Relaxed structures from a DFT study of these cases:
- the reaction O-H* + Ru(EtCp)2 → O-Ru(EtCp)* + EtCpH (Ru(EtCp)2 = bis(ethylcyclopentadienyl)ruthenium) at a full inhibitor layer of aniline (bound by aniline + OH* → C6H6N* + H2O; 2.3 per nm²), less one molecule per cell, on hydroxylated monoclinic ZrO2(-111), with 4.5 bridging OH per nm²
- bis(ethylcyclopentadienyl)ruthenium adsorbed on a full inhibitor layer of aniline (bound by aniline + OH* → C6H6N* + H2O; 2.3 per nm²), less one molecule per cell, on hydroxylated monoclinic ZrO2(-111), with 4.5 bridging OH per nm²
- the reaction [C6H5N]H* + Ru(EtCp)2 → [C6H5N]Ru(EtCp)* + EtCpH (Ru(EtCp)2 = bis(ethylcyclopentadienyl)ruthenium) at a full inhibitor layer of aniline (bound by aniline + OH* → C6H6N* + H2O; 2.3 per nm²), less one molecule per cell, on hydroxylated monoclinic ZrO2(-111), with 4.5 bridging OH per nm²
- the reaction [C6H6N]* + Ru(EtCp)2 → EtCp* + [C6H6N]Ru(EtCp)* (Ru(EtCp)2 = bis(ethylcyclopentadienyl)ruthenium) at a full inhibitor layer of aniline (bound by aniline + OH* → C6H6N* + H2O; 2.3 per nm²) on hydroxylated monoclinic ZrO2(-111), with 4.5 bridging OH per nm²
- the reaction O-H* + Ru(EtCp)2 → O-Ru(EtCp)* + EtCpH (Ru(EtCp)2 = bis(ethylcyclopentadienyl)ruthenium) at a full inhibitor layer of aniline (bound by aniline + OH* → C6H6N* + H2O; 2.3 per nm²) on hydroxylated monoclinic ZrO2(-111), with 4.5 bridging OH per nm²
- bis(ethylcyclopentadienyl)ruthenium adsorbed on a full inhibitor layer of aniline (bound by aniline + OH* → C6H6N* + H2O; 2.3 per nm²) on hydroxylated monoclinic ZrO2(-111), with 4.5 bridging OH per nm²

They can include metastable forms and reference structures, such as a clean host or a free molecule. Learned potentials proposed many of the starting structures, and made any amorphous part.

A slab (C25H35N3O75RuZr36), relaxed in r2SCAN+rVV10 with the first 45 atoms held:
175
Lattice="11.9703 0 0 -4.9808 11.1149 0 0 0 30" pbc="T T F"
H 0.136 2.003 6.001
H 6.455 5.707 6.001
H 0.808 9.414 6
H 7.439 2.711 6.131
H 1.79 6.416 6.131
H -3.862 10.115 6.135
O -0.314 2.757 6.399
O 6.005 6.461 6.4
O 0.357 10.167 6.4
O 7.946 3.331 6.665
O 2.297 7.037 6.664
O -3.355 10.739 6.665
O 10.665 0.424 7.316
O 5.014 4.129 7.315
O -0.636 7.834 7.316
O 4.149 0.677 7.63
O 8.146 0.699 7.563
Zr 9.684 2.355 7.648
O -1.501 4.382 7.631
O 2.496 4.404 7.561
Zr 4.033 6.059 7.648
O -3.155 8.109 7.562
O 4.819 8.087 7.63
Zr -1.617 9.764 7.648
Zr 3.741 2.632 8.046
Zr -1.91 6.337 8.046
Zr 4.411 10.042 8.046
Zr 6.226 0.108 8.101
Zr 0.575 3.813 8.1
Zr 6.894 7.518 8.101
O 1.751 2.014 8.175
O 8.07 5.719 8.178
O 2.42 9.424 8.178
Zr 0.501 0.4 8.405
Zr 6.821 4.106 8.405
Zr 1.17 7.811 8.405
O 5.89 2.14 8.743
O 0.24 5.845 8.743
O 6.559 9.55 8.743
O -0.659 2.231 9.026
O 5.661 5.936 9.027
O 0.01 9.641 9.027
O 8.57 3.07 9.241
O 2.919 6.775 9.241
O -2.731 10.48 9.241
O 3.799 3.012 9.989
O -1.859 6.716 9.989
O 4.458 10.413 9.992
O 6.677 0.175 10.31
O 1.027 3.888 10.307
O 7.343 7.585 10.308
O 0.246 0.316 10.539
O 6.57 4.022 10.541
O 0.921 7.727 10.538
Zr 5.554 2.031 10.865
Zr -0.106 5.738 10.86
Zr 6.22 9.442 10.857
O 4.248 0.47 11.062
Zr -0.259 2.323 11.138
O -1.401 4.178 11.076
Zr 6.06 6.022 11.136
O 4.92 7.875 11.081
Zr 0.405 9.734 11.13
Zr 8.619 3.536 11.277
Zr 2.969 7.242 11.267
Zr -2.688 10.963 11.28
O 9.741 1.733 11.398
O 4.095 5.435 11.41
O -1.557 9.157 11.411
Zr 8.43 0.165 11.593
Zr 2.784 3.853 11.583
Zr -2.869 7.582 11.586
O 1.8 1.868 11.899
O 8.129 5.564 11.907
O 2.471 9.261 11.909
O 7.3 1.983 12.068
O 1.644 5.685 12.082
O -4.006 9.394 12.069
O -1.079 6.718 12.442
O 4.555 2.945 12.464
O 5.232 10.381 12.45
O -0.239 2.725 13.147
O 0.479 10.206 13.146
O 6.098 6.449 13.159
O 8.945 3.617 13.493
O 3.262 7.3 13.467
O -2.374 11.031 13.477
O 8.12 0.05 13.713
O 2.492 3.767 13.695
O -3.181 7.456 13.703
Zr 1.488 1.785 14.102
Zr 7.869 5.448 14.06
Zr 2.196 9.165 14.059
O 6.549 3.91 14.329
Zr 2.024 5.721 14.335
Zr 7.723 2.061 14.39
Zr 4.555 3.288 14.446
O 0.028 5.207 14.42
Zr -1.104 7.009 14.421
Zr -3.594 9.455 14.375
Zr 5.222 10.685 14.422
O 0.25 0.161 14.453
O 0.944 7.581 14.483
O 6.383 8.867 14.521
O 5.734 1.501 14.567
Zr 5.066 7.267 14.642
Zr -0.582 11.001 14.639
Zr -1.206 3.549 14.712
O 9.797 1.582 14.988
O -1.509 9.059 14.952
O 4.045 5.369 15.062
O 3.96 9.096 15.14
O 3.31 1.718 15.155
O -2.349 5.449 15.187
O 0.522 2.798 15.591
O 6.715 6.346 15.713
O 1.094 10.123 15.693
H 7.196 6.905 16.336
N 7.75 2.339 16.523
N -3.649 9.251 16.527
H 0.971 9.562 16.47
H 5.88 4.258 16.591
N 1.689 5.383 16.654
H -2.795 8.803 16.838
H 6.26 10.854 16.779
H 8.497 1.758 16.889
H 2.673 5.253 16.887
H -0.836 6.091 17.058
C 1.254 6.55 17.297
C 5.768 3.489 17.35
Ru 0.585 3.63 17.433
C -0.121 6.839 17.399
C 7.309 9.11 17.444
C 6.206 9.985 17.434
C 6.752 2.483 17.46
H 3.225 7.279 17.795
C 2.156 7.473 17.85
H 1.332 0.433 17.914
H 10.74 1.48 17.969
C -0.561 7.979 18.057
H 4.068 4.439 18.243
H -1.624 8.147 18.185
C 4.786 3.629 18.328
C 5.164 9.844 18.338
H 4.337 10.546 18.304
H 9.871 3.998 18.384
C 7.312 8.095 18.424
C -0.68 2.262 18.466
H 8.147 7.4 18.461
C 1.703 8.621 18.488
C 6.688 1.637 18.586
C 0.342 8.89 18.599
H 7.438 0.858 18.691
H 2.608 1.373 18.668
C -1.128 3.611 18.666
C 1.588 1.002 18.81
C 0.671 2.174 18.926
H 2.423 9.315 18.902
H -0.005 9.783 19.104
C 6.268 7.96 19.325
C 5.181 8.829 19.29
C 4.742 2.785 19.431
C -0.096 4.337 19.354
C 5.707 1.788 19.55
C 1.011 3.467 19.502
H -0.139 5.371 19.66
H 1.964 3.728 19.938
H -2.765 10.361 19.914
C 1.532 0.088 20.036
H 4.373 8.722 20.003
H 6.301 7.164 20.061
H 3.99 2.908 20.199
H -4.453 10.8 20.178
H 5.698 1.128 20.411
H 1.816 0.628 20.943

A slab (C32H45N3O75RuZr36), relaxed in r2SCAN+rVV10 with the first 45 atoms held:
192
Lattice="11.9703 0 0 -4.9808 11.1149 0 0 0 30" pbc="T T F"
H 0.136 2.003 6.001
H 6.455 5.707 6.001
H 0.808 9.414 6
H 7.439 2.711 6.131
H 1.79 6.416 6.131
H -3.862 10.115 6.135
O -0.314 2.757 6.399
O 6.005 6.461 6.4
O 0.357 10.167 6.4
O 7.946 3.331 6.665
O 2.297 7.037 6.664
O -3.355 10.739 6.665
O 10.665 0.424 7.316
O 5.014 4.129 7.315
O -0.636 7.834 7.316
O 4.149 0.677 7.63
O 8.146 0.699 7.563
Zr 9.684 2.355 7.648
O -1.501 4.382 7.631
O 2.496 4.404 7.561
Zr 4.033 6.059 7.648
O -3.155 8.109 7.562
O 4.819 8.087 7.63
Zr -1.617 9.764 7.648
Zr 3.741 2.632 8.046
Zr -1.91 6.337 8.046
Zr 4.411 10.042 8.046
Zr 6.226 0.108 8.101
Zr 0.575 3.813 8.1
Zr 6.894 7.518 8.101
O 1.751 2.014 8.175
O 8.07 5.719 8.178
O 2.42 9.424 8.178
Zr 0.501 0.4 8.405
Zr 6.821 4.106 8.405
Zr 1.17 7.811 8.405
O 5.89 2.14 8.743
O 0.24 5.845 8.743
O 6.559 9.55 8.743
O -0.659 2.231 9.026
O 5.661 5.936 9.027
O 0.01 9.641 9.027
O 8.57 3.07 9.241
O 2.919 6.775 9.241
O -2.731 10.48 9.241
O 3.792 2.998 9.991
O -1.854 6.718 9.981
O 4.454 10.412 9.994
O 6.679 0.179 10.323
O 1.028 3.872 10.303
O 7.339 7.601 10.309
O 0.251 0.319 10.538
O 6.562 4.011 10.537
O 0.919 7.733 10.542
Zr -0.092 5.733 10.848
Zr 5.56 2.027 10.856
Zr 6.207 9.45 10.865
O 4.255 0.464 11.078
Zr -0.267 2.319 11.141
O -1.396 4.172 11.069
Zr 6.053 6.025 11.126
O 4.912 7.877 11.084
Zr 0.405 9.743 11.173
Zr 8.619 3.534 11.255
Zr 2.958 7.236 11.279
Zr -2.676 10.955 11.275
O 9.739 1.735 11.391
O 4.091 5.428 11.401
O -1.554 9.151 11.413
Zr 8.434 0.161 11.615
Zr 2.774 3.866 11.581
Zr -2.874 7.584 11.561
O 1.803 1.852 11.911
O 8.133 5.563 11.853
O 2.461 9.261 11.924
O 7.297 1.984 12.097
O 1.638 5.679 12.06
O -3.993 9.414 12.079
O 4.555 2.936 12.449
O -1.078 6.688 12.426
O 5.234 10.401 12.444
O 6.108 6.439 13.129
O -0.212 2.744 13.164
O 0.441 10.175 13.223
O 8.95 3.626 13.44
O 3.254 7.269 13.484
O -2.354 11.036 13.516
O -3.2 7.444 13.649
O 8.107 0.048 13.728
O 2.475 3.764 13.696
Zr 7.875 5.457 13.996
Zr 1.523 1.746 14.057
Zr 2.178 9.147 14.074
O 6.569 3.893 14.32
Zr -3.603 9.444 14.342
Zr 7.726 2.077 14.393
Zr 4.56 3.304 14.397
Zr 2.037 5.716 14.424
Zr -1.102 7.001 14.378
O 6.393 8.846 14.39
Zr 5.211 10.673 14.445
O 0.282 0.159 14.461
O 0.062 5.151 14.509
O 0.916 7.555 14.507
Zr 5.083 7.27 14.638
O 5.754 1.521 14.724
Zr -1.276 3.563 14.665
Zr -0.576 11.005 14.81
O 9.828 1.579 14.857
O -1.617 8.992 14.934
O 4.177 5.316 15.002
O 3.294 1.763 15.14
O -2.33 5.451 15.118
O 3.977 9.075 15.087
O 6.852 6.426 15.616
O 0.418 2.694 15.748
O 1.167 10.09 15.689
H 0.96 3.364 16.2
N 8.241 2.815 16.418
H 6.804 5.851 16.397
N 2.047 5.454 16.58
H 1.14 9.812 16.62
H 9.084 2.317 16.684
H 5.921 4.145 16.66
H -0.61 5.882 16.737
H 8.163 8.257 16.749
N -4.02 9.259 16.703
H 2.711 0.003 16.843
H 11.498 0.407 16.782
H 3.012 5.275 16.84
H -1.236 8.549 17.147
C 6.623 9.393 17.134
C 5.962 10.64 17.085
C -1.353 10.797 17.346
C 7.808 3.547 17.502
C 6.575 4.223 17.519
H 9.166 0.629 17.584
H 4.649 2.632 17.565
C 4.664 10.772 17.589
C 1.291 5.613 17.72
C -0.093 5.867 17.688
C 5.894 8.302 17.656
C -0.973 9.44 17.696
H 6.409 7.361 17.787
C 4.453 0.568 18.103
C 4.6 8.451 18.136
C 3.966 9.688 18.101
H 3.092 2.185 18.211
H 0.617 1.773 18.278
C 4.167 2.016 18.334
C 0.165 9.543 18.522
H 2.954 9.808 18.463
C 6.177 4.981 18.613
H 5.211 5.475 18.583
H 4.082 7.594 18.557
H 9.569 3.163 18.684
C 8.603 3.659 18.662
Ru -3.028 9.819 18.66
H -1.889 6.245 18.777
C 0.431 10.904 18.763
C -0.826 6.043 18.853
H 0.725 8.696 18.9
C 1.885 5.519 18.998
H 2.947 5.296 19.06
H 11.199 1.494 19.327
C 0.215 1.959 19.277
H 6.175 0.171 19.428
H 0.094 3.038 19.398
C 4.631 2.488 19.708
C 6.978 5.085 19.743
H 5.72 2.499 19.775
C 8.193 4.403 19.755
H 6.296 10.235 19.815
H 4.281 3.499 19.922
H 7.435 7.803 20.047
C -0.218 5.954 20.1
C 7.326 10.04 20.073
C 1.148 5.686 20.158
C 7.926 8.753 20.19
C 1.144 1.401 20.348
H 2.113 1.899 20.29
C -3.63 11.035 20.301
H 4.256 1.828 20.492
C -2.656 8.945 20.525
H 8.839 4.459 20.625
H 6.649 5.652 20.605
C -2.409 10.346 20.626
H -1.919 8.165 20.653
H -1.455 10.806 20.829
H -0.792 6.082 21.009
H 1.644 5.601 21.119
H 0.741 1.643 21.341

A slab (C32H45N3O75RuZr36), relaxed in r2SCAN+rVV10 with the first 45 atoms held:
192
Lattice="11.9703 0 0 -4.9808 11.1149 0 0 0 30" pbc="T T F"
H 0.136 2.003 6.001
H 6.455 5.707 6.001
H 0.808 9.414 6
H 7.439 2.711 6.131
H 1.79 6.416 6.131
H -3.862 10.115 6.135
O -0.314 2.757 6.399
O 6.005 6.461 6.4
O 0.357 10.167 6.4
O 7.946 3.331 6.665
O 2.297 7.037 6.664
O -3.355 10.739 6.665
O 10.665 0.424 7.316
O 5.014 4.129 7.315
O -0.636 7.834 7.316
O 4.149 0.677 7.63
O 8.146 0.699 7.563
Zr 9.684 2.355 7.648
O -1.501 4.382 7.631
O 2.496 4.404 7.561
Zr 4.033 6.059 7.648
O -3.155 8.109 7.562
O 4.819 8.087 7.63
Zr -1.617 9.764 7.648
Zr 3.741 2.632 8.046
Zr -1.91 6.337 8.046
Zr 4.411 10.042 8.046
Zr 6.226 0.108 8.101
Zr 0.575 3.813 8.1
Zr 6.894 7.518 8.101
O 1.751 2.014 8.175
O 8.07 5.719 8.178
O 2.42 9.424 8.178
Zr 0.501 0.4 8.405
Zr 6.821 4.106 8.405
Zr 1.17 7.811 8.405
O 5.89 2.14 8.743
O 0.24 5.845 8.743
O 6.559 9.55 8.743
O -0.659 2.231 9.026
O 5.661 5.936 9.027
O 0.01 9.641 9.027
O 8.57 3.07 9.241
O 2.919 6.775 9.241
O -2.731 10.48 9.241
O 3.791 2.991 9.996
O -1.854 6.717 9.98
O 4.452 10.406 9.992
O 6.68 0.184 10.328
O 1.029 3.871 10.308
O 7.338 7.6 10.305
O 0.252 0.321 10.54
O 6.563 4.01 10.537
O 0.916 7.73 10.54
Zr -0.091 5.733 10.85
Zr 5.557 2.03 10.86
Zr 6.211 9.446 10.859
O 4.256 0.467 11.086
O -1.398 4.172 11.065
Zr 6.052 6.026 11.125
O 4.915 7.872 11.091
Zr -0.271 2.323 11.156
Zr 0.405 9.741 11.171
Zr 8.622 3.537 11.25
Zr 2.957 7.231 11.279
Zr -2.678 10.955 11.277
O 9.734 1.734 11.384
O 4.089 5.425 11.391
O -1.554 9.152 11.408
Zr 8.433 0.156 11.612
Zr 2.774 3.867 11.589
Zr -2.872 7.584 11.557
O 1.804 1.853 11.918
O 8.127 5.568 11.852
O 2.46 9.252 11.917
O 7.301 1.989 12.115
O 1.636 5.678 12.061
O -3.994 9.412 12.075
O -1.08 6.687 12.426
O 5.23 10.388 12.431
O 4.577 2.956 12.461
O 6.092 6.405 13.14
O -0.218 2.746 13.175
O 0.437 10.163 13.216
O 8.948 3.64 13.43
O 3.252 7.257 13.486
O -2.359 11.025 13.512
O -3.198 7.449 13.643
O 8.086 0.021 13.718
O 2.474 3.771 13.701
Zr 7.871 5.463 13.994
Zr 1.502 1.75 14.054
Zr 2.177 9.137 14.068
Zr -3.599 9.44 14.346
Zr 7.753 2.068 14.365
Zr 4.574 3.309 14.414
O 6.597 3.887 14.407
Zr 2.022 5.709 14.433
Zr -1.106 7.006 14.381
O 6.396 8.828 14.384
Zr 5.216 10.641 14.423
O 0.284 0.146 14.466
O 0.046 5.142 14.526
O 0.908 7.548 14.492
Zr 5.073 7.254 14.646
O 5.782 1.517 14.739
O 9.844 1.531 14.727
Zr -1.318 3.569 14.705
Zr -0.571 11.011 14.793
O 4.171 5.312 15.029
O -1.62 8.991 14.959
O 3.302 1.768 15.093
O -2.346 5.472 15.118
O 3.975 9.056 15.092
O 6.858 6.451 15.62
O 1.161 10.075 15.68
O 0.39 2.68 15.769
H 0.92 3.353 16.228
N 8.601 2.884 16.336
H 6.904 5.921 16.427
H 9.32 2.205 16.564
N 2.023 5.52 16.599
H 1.144 9.835 16.621
H -0.651 5.858 16.7
N -4.013 9.291 16.718
H 2.7 0.09 16.77
H 11.483 0.423 16.776
H 6.357 4.258 16.836
H 8.187 8.293 16.78
H 2.986 5.365 16.881
C 6.627 9.413 17.143
C 5.952 10.653 17.085
H -1.219 8.683 17.247
H 4.966 2.75 17.315
C -1.354 10.934 17.283
C 8.26 3.543 17.512
H 9.142 0.625 17.588
H 3.25 2.467 17.554
C -0.137 6.001 17.642
C 4.653 10.774 17.59
C 7.069 4.272 17.654
C 1.255 5.797 17.709
C 5.914 8.319 17.68
C -0.967 9.614 17.735
H 6.443 7.387 17.822
C 4.465 0.771 17.936
C 4.237 2.248 17.97
C 3.968 9.686 18.111
C 4.619 8.458 18.16
H 2.956 9.796 18.477
H 10.042 2.929 18.557
C 9.108 3.481 18.635
H 4.113 7.601 18.592
C 0.172 9.791 18.551
Ru -3.031 9.935 18.645
C 5.424 0.051 18.664
H -1.955 6.442 18.673
C 6.771 4.942 18.835
C -0.885 6.295 18.773
H -0.011 1.569 18.923
H 5.838 5.489 18.913
C 1.84 5.884 18.991
H 0.729 8.98 19.004
H 2.908 5.71 19.086
H 1.622 2.127 19.22
H 6.208 0.49 19.268
C 4.365 2.843 19.37
H 4.169 3.916 19.356
C 0.778 1.607 19.68
H 6.241 10.21 19.73
H 5.366 2.696 19.776
C 8.791 4.123 19.819
C 7.626 4.879 19.928
C 1.175 0.207 20.018
C -0.285 6.384 20.023
C 7.283 10.186 20.008
H 3.648 2.389 20.054
C 1.089 6.169 20.119
C -3.932 9.026 20.341
H 7.668 8.011 20.375
C -2.513 10.861 20.477
H 3.363 0.339 20.579
H 0.022 3.414 20.609
C -2.585 9.45 20.641
H 9.473 4.051 20.658
C 0.291 2.395 20.898
H 7.379 5.384 20.854
H -0.874 6.596 20.907
H -1.76 8.806 20.905
H 1.58 6.219 21.085
H -0.582 1.917 21.347
H 1.07 2.455 21.661

A slab (C26H40N2O76RuZr36), relaxed in r2SCAN+rVV10 with the first 45 atoms held:
181
Lattice="11.9703 0 0 -4.9808 11.1149 0 0 0 30" pbc="T T F"
H 0.136 2.003 6.001
H 6.455 5.707 6.001
H 0.808 9.414 6
H 7.439 2.711 6.131
H 1.79 6.416 6.131
H -3.862 10.115 6.135
O -0.314 2.757 6.399
O 6.005 6.461 6.4
O 0.357 10.167 6.4
O 7.946 3.331 6.665
O 2.297 7.037 6.664
O -3.355 10.739 6.665
O 10.665 0.424 7.316
O 5.014 4.129 7.315
O -0.636 7.834 7.316
O 4.149 0.677 7.63
O 8.146 0.699 7.563
Zr 9.684 2.355 7.648
O -1.501 4.382 7.631
O 2.496 4.404 7.561
Zr 4.033 6.059 7.648
O -3.155 8.109 7.562
O 4.819 8.087 7.63
Zr -1.617 9.764 7.648
Zr 3.741 2.632 8.046
Zr -1.91 6.337 8.046
Zr 4.411 10.042 8.046
Zr 6.226 0.108 8.101
Zr 0.575 3.813 8.1
Zr 6.894 7.518 8.101
O 1.751 2.014 8.175
O 8.07 5.719 8.178
O 2.42 9.424 8.178
Zr 0.501 0.4 8.405
Zr 6.821 4.106 8.405
Zr 1.17 7.811 8.405
O 5.89 2.14 8.743
O 0.24 5.845 8.743
O 6.559 9.55 8.743
O -0.659 2.231 9.026
O 5.661 5.936 9.027
O 0.01 9.641 9.027
O 8.57 3.07 9.241
O 2.919 6.775 9.241
O -2.731 10.48 9.241
O 3.799 3.034 9.982
O -1.862 6.712 9.99
O 4.469 10.42 9.998
O 6.683 0.176 10.315
O 1.024 3.889 10.3
O 7.356 7.605 10.32
O 0.246 0.309 10.542
O 6.564 4.021 10.538
O 0.918 7.735 10.544
Zr 5.552 2.033 10.86
Zr -0.098 5.737 10.852
Zr 6.222 9.441 10.862
O 4.247 0.47 11.023
O 4.914 7.881 11.03
Zr -0.264 2.323 11.124
O -1.402 4.163 11.066
Zr 6.057 6.033 11.132
Zr 0.396 9.747 11.174
Zr 8.613 3.529 11.271
Zr 2.963 7.26 11.275
Zr -2.675 10.966 11.253
O 9.748 1.718 11.416
O 4.111 5.451 11.445
O -1.564 9.145 11.406
Zr 8.422 0.156 11.598
Zr 2.781 3.877 11.576
Zr -2.864 7.567 11.602
O 1.801 1.883 11.872
O 8.113 5.553 11.895
O 2.461 9.278 11.918
O 7.293 1.975 12.072
O 1.653 5.698 12.057
O -3.993 9.406 12.124
O 4.534 2.933 12.446
O -1.104 6.636 12.442
O 5.226 10.322 12.48
O -0.202 2.75 13.143
O 6.152 6.597 13.135
O 0.457 10.226 13.189
O -2.324 11.093 13.394
O 8.936 3.593 13.454
O 3.296 7.354 13.471
O 8.127 0.06 13.725
O 2.475 3.782 13.696
O -3.209 7.428 13.712
Zr 1.551 1.77 14.031
Zr 7.869 5.457 14.044
Zr 2.169 9.193 14.068
O 6.537 3.907 14.239
O 0.257 0.213 14.342
Zr -3.521 9.505 14.32
Zr 7.67 2.05 14.393
Zr 4.558 3.336 14.412
Zr 2.074 5.772 14.373
Zr -1.084 6.954 14.416
O 0.928 7.581 14.364
Zr 5.241 10.712 14.433
O 0.104 5.129 14.528
O 5.714 1.482 14.638
Zr -1.257 3.537 14.628
Zr 5.105 7.305 14.649
O -1.47 8.935 14.709
O 6.5 8.943 14.763
Zr -0.686 10.981 14.768
O 9.795 1.601 14.993
O 4.137 5.384 14.955
O -2.342 5.365 15.144
O 3.995 9.129 15.149
O 3.298 1.812 15.151
O 0.432 2.678 15.735
O 6.748 6.357 15.689
O 1.036 10.068 15.745
O -2.587 10.536 16.01
H 0.949 3.364 16.181
N 7.822 2.682 16.457
H 6.652 5.788 16.465
H 0.936 9.455 16.489
H 1.953 0.074 16.573
N 2.02 6.008 16.554
H -0.59 5.594 16.746
H 5.189 2.475 16.776
H 8.762 2.606 16.828
H 2.961 6.101 16.926
H 6.655 10.848 16.865
C -0.258 6.501 17.23
C 5.629 3.333 17.279
C 7.036 3.46 17.273
C 1.128 6.767 17.28
H 2.361 2.056 17.382
H 3.553 10.678 17.586
H -2.241 7.05 17.809
H -3.675 8.917 17.782
C -1.187 7.305 17.883
C 6.702 10.485 17.883
H 3.755 4.046 18.029
C 4.831 4.181 18.04
H 9.996 1.559 18.073
C 7.593 4.441 18.123
H 8.674 4.553 18.148
C 1.528 7.861 18.078
H 2.586 8.099 18.152
H -0.057 3.305 18.304
C 2.335 1.8 18.432
C 7.584 9.472 18.372
C 8.464 0.096 18.539
H 7.624 0.788 18.469
H 3.906 0.213 18.572
C -0.775 8.401 18.632
C 0.593 8.65 18.738
C 5.397 5.179 18.825
C 9.769 0.832 18.861
H 1.134 4.435 18.905
C 6.789 5.281 18.877
C 5.931 10.995 18.974
C 3.169 0.83 19.065
H -1.499 9.04 19.124
C 0.555 3.544 19.182
Ru 1.073 0.263 19.322
H 0.942 9.491 19.33
H 3.27 10.474 19.317
C 1.504 2.411 19.426
H 4.774 5.84 19.415
H 7.25 6.04 19.5
H 9.656 1.393 19.791
C 7.367 9.355 19.779
H -1.041 4.675 20.105
C 6.354 10.292 20.148
C -0.343 3.877 20.364
H 7.882 8.68 20.446
C 2.854 0.824 20.456
C 1.831 1.797 20.678
H -0.919 3.003 20.676
H 5.958 10.442 21.142
H 3.313 0.203 21.21
H 0.243 4.217 21.221
H 1.385 2.033 21.632

A slab (C26H40N2O76RuZr36), relaxed in r2SCAN+rVV10 with the first 45 atoms held:
181
Lattice="11.9703 0 0 -4.9808 11.1149 0 0 0 30" pbc="T T F"
H 0.136 2.003 6.001
H 6.455 5.707 6.001
H 0.808 9.414 6
H 7.439 2.711 6.131
H 1.79 6.416 6.131
H -3.862 10.115 6.135
O -0.314 2.757 6.399
O 6.005 6.461 6.4
O 0.357 10.167 6.4
O 7.946 3.331 6.665
O 2.297 7.037 6.664
O -3.355 10.739 6.665
O 10.665 0.424 7.316
O 5.014 4.129 7.315
O -0.636 7.834 7.316
O 4.149 0.677 7.63
O 8.146 0.699 7.563
Zr 9.684 2.355 7.648
O -1.501 4.382 7.631
O 2.496 4.404 7.561
Zr 4.033 6.059 7.648
O -3.155 8.109 7.562
O 4.819 8.087 7.63
Zr -1.617 9.764 7.648
Zr 3.741 2.632 8.046
Zr -1.91 6.337 8.046
Zr 4.411 10.042 8.046
Zr 6.226 0.108 8.101
Zr 0.575 3.813 8.1
Zr 6.894 7.518 8.101
O 1.751 2.014 8.175
O 8.07 5.719 8.178
O 2.42 9.424 8.178
Zr 0.501 0.4 8.405
Zr 6.821 4.106 8.405
Zr 1.17 7.811 8.405
O 5.89 2.14 8.743
O 0.24 5.845 8.743
O 6.559 9.55 8.743
O -0.659 2.231 9.026
O 5.661 5.936 9.027
O 0.01 9.641 9.027
O 8.57 3.07 9.241
O 2.919 6.775 9.241
O -2.731 10.48 9.241
O 3.802 3.033 9.981
O -1.863 6.715 9.99
O 4.469 10.422 10
O 6.684 0.176 10.317
O 1.025 3.89 10.297
O 7.356 7.607 10.32
O 0.246 0.308 10.543
O 6.565 4.022 10.538
O 0.916 7.735 10.544
Zr 5.556 2.032 10.858
Zr -0.1 5.737 10.851
Zr 6.222 9.441 10.863
O 4.248 0.469 11.026
O 4.913 7.882 11.029
Zr -0.264 2.325 11.123
O -1.404 4.164 11.056
Zr 6.057 6.035 11.13
Zr 0.396 9.747 11.175
Zr 8.614 3.533 11.271
Zr 2.961 7.26 11.274
Zr -2.674 10.962 11.254
O 9.751 1.72 11.423
O 4.111 5.451 11.442
O -1.565 9.143 11.408
Zr 8.424 0.157 11.602
Zr 2.782 3.88 11.571
Zr -2.868 7.566 11.605
O 1.806 1.881 11.864
O 8.111 5.557 11.895
O 2.458 9.279 11.916
O 7.297 1.978 12.072
O 1.651 5.696 12.054
O -3.996 9.404 12.13
O 4.543 2.939 12.441
O -1.111 6.629 12.446
O 5.227 10.317 12.487
O -0.187 2.78 13.134
O 6.158 6.602 13.133
O 0.447 10.22 13.193
O -2.323 11.088 13.399
O 8.935 3.618 13.453
O 3.295 7.344 13.461
O 8.12 0.053 13.726
O 2.48 3.78 13.69
O -3.211 7.432 13.72
Zr 1.559 1.775 14.014
Zr 7.873 5.463 14.051
Zr 2.167 9.188 14.066
O 0.255 0.218 14.332
O 6.55 3.904 14.28
O 0.921 7.579 14.338
Zr -3.531 9.507 14.334
Zr 7.679 2.049 14.395
Zr 4.563 3.325 14.406
Zr 2.074 5.772 14.366
Zr -1.083 6.963 14.418
Zr 5.239 10.716 14.438
O 5.712 1.475 14.623
Zr -1.256 3.547 14.626
O 0.109 5.137 14.557
Zr 5.099 7.295 14.643
O -1.484 8.939 14.745
O 6.499 8.944 14.802
Zr -0.685 10.979 14.772
O 9.804 1.618 14.911
O 4.147 5.374 14.945
O 3.991 9.111 15.129
O 3.296 1.807 15.151
O -2.337 5.375 15.153
O 0.453 2.667 15.716
O 6.72 6.328 15.714
O 1.039 10.057 15.743
O -2.62 10.55 16.033
H 0.975 3.329 16.189
H 6.507 5.649 16.369
H 1.922 0.178 16.463
N 7.851 2.581 16.482
N 2.073 6.073 16.53
H 0.969 9.48 16.517
H 5.2 2.516 16.708
H -0.566 5.803 16.721
H 11.484 0.813 16.793
H 8.766 2.403 16.884
H 3.02 6.105 16.894
H 4.664 9.921 17.192
C 5.671 3.321 17.269
C 7.082 3.35 17.323
C -0.173 6.659 17.257
C 1.228 6.837 17.305
C 10.79 0.708 17.613
C 4.842 10.784 17.818
H -2.107 7.275 17.941
H 3.814 4.115 17.981
C -1.038 7.458 17.999
H -0.977 3.666 18.068
C 4.896 4.171 18.052
C 1.709 7.852 18.16
H 2.781 8.021 18.223
H 2.113 1.42 18.267
C 7.663 4.232 18.261
H 8.745 4.267 18.339
H -3.276 9.68 18.302
H 3.399 0.227 18.46
H 0.48 2.814 18.508
C 10.673 1.656 18.687
C -0.563 2.958 18.803
C -0.543 8.462 18.823
C 2.905 1.075 18.939
C 5.492 5.066 18.933
C 0.837 8.638 18.902
H 3.639 1.875 19.038
C 6.884 5.065 19.045
C 4.142 11.076 19.028
H 6.778 7.959 19.07
C -3.824 9.722 19.233
H -1.214 9.074 19.41
Ru 6.267 10.787 19.44
H 4.888 5.726 19.544
H 3.352 10.481 19.46
C 9.648 1.174 19.564
C 7.127 8.807 19.642
H 1.24 9.409 19.55
H 7.37 5.733 19.749
C -0.632 3.595 20.184
H -0.041 4.511 20.214
C 2.334 0.693 20.299
C -3.671 10.717 20.255
H 9.317 1.655 20.471
H -1.659 3.855 20.45
H 1.9 1.572 20.784
H 3.157 0.369 20.949
H -0.253 2.909 20.944
C 6.641 9.227 20.918
C -4.612 10.405 21.291
H 5.868 8.744 21.495
H -4.739 10.961 22.208
